Relaxed crystal structures

Rb2NbVCl6 (P-3m1), relaxed in r2SCAN+U+rVV10:
{"group": "P-3m1", "cell": {"a": 7.058, "c": 5.93}, "sites": [["Rb", "2d", "1/3", "2/3", 0.2466], ["Nb", "1a", 0, 0, 0], ["V", "1b", 0, 0, 0.5], ["Cl", "6i", 0.1672, 0.8328, 0.7412]]}

RbVMoCl6 (P1), relaxed in r2SCAN+U+rVV10:
{"group": "P1", "cell": {"a": 6.093, "b": 6.957, "c": 6.998, "alpha": 60.28, "beta": 86.78, "gamma": 82.61}, "sites": [["Rb", "1a", 0, 0, 0], ["V", "1a", 0.2529, 0.6761, 0.6526], ["Mo", "1a", 0.7478, 0.6767, 0.6527], ["Cl", "1a", 0.0021, 0.5152, 0.9728], ["Cl", "1a", 0.0343, 0.5104, 0.4953], ["Cl", "1a", 0.4669, 0.8417, 0.8132], ["Cl", "1a", 0.4993, 0.8384, 0.3296], ["Cl", "1a", 0.5391, 0.3508, 0.8122], ["Cl", "1a", 0.9615, 0, 0.4952]]}

RbVWCl6 (Cm), relaxed in r2SCAN+U+rVV10:
{"group": "Cm", "cell": {"a": 11.844, "b": 7.02, "c": 6.393, "beta": 101.68}, "sites": [["Rb", "2a", 0, 0, 0], ["V", "2a", 0.3421, 0, 0.2737], ["W", "2a", 0.3405, 0, 0.7707], ["Cl", "2a", 0.1766, 0, 0.4628], ["Cl", "2a", 0.5052, 0, 0.08], ["Cl", "4b", 0.2573, 0.235, 0.9871], ["Cl", "4b", 0.4242, 0.2357, 0.5584]]}

RbVMoCl6 (P312), relaxed in r2SCAN+U+rVV10:
{"group": "P312", "cell": {"a": 6.334, "c": 7.438}, "sites": [["Rb", "1a", 0, 0, 0], ["V", "1d", "1/3", "2/3", 0.5], ["Mo", "1f", "2/3", "1/3", 0.5], ["Cl", "6l", 0.3585, 0.0022, 0.3095]]}

RbVMoCl6 (P-6c2), relaxed in r2SCAN+U+rVV10:
{"group": "P-6c2", "cell": {"a": 6.332, "c": 14.883}, "sites": [["Rb", "2b", 0, 0, 0.25], ["V", "2c", "1/3", "2/3", 0], ["Mo", "2e", "2/3", "1/3", 0], ["Cl", "12l", 0.3583, 0.0022, 0.0952]]}
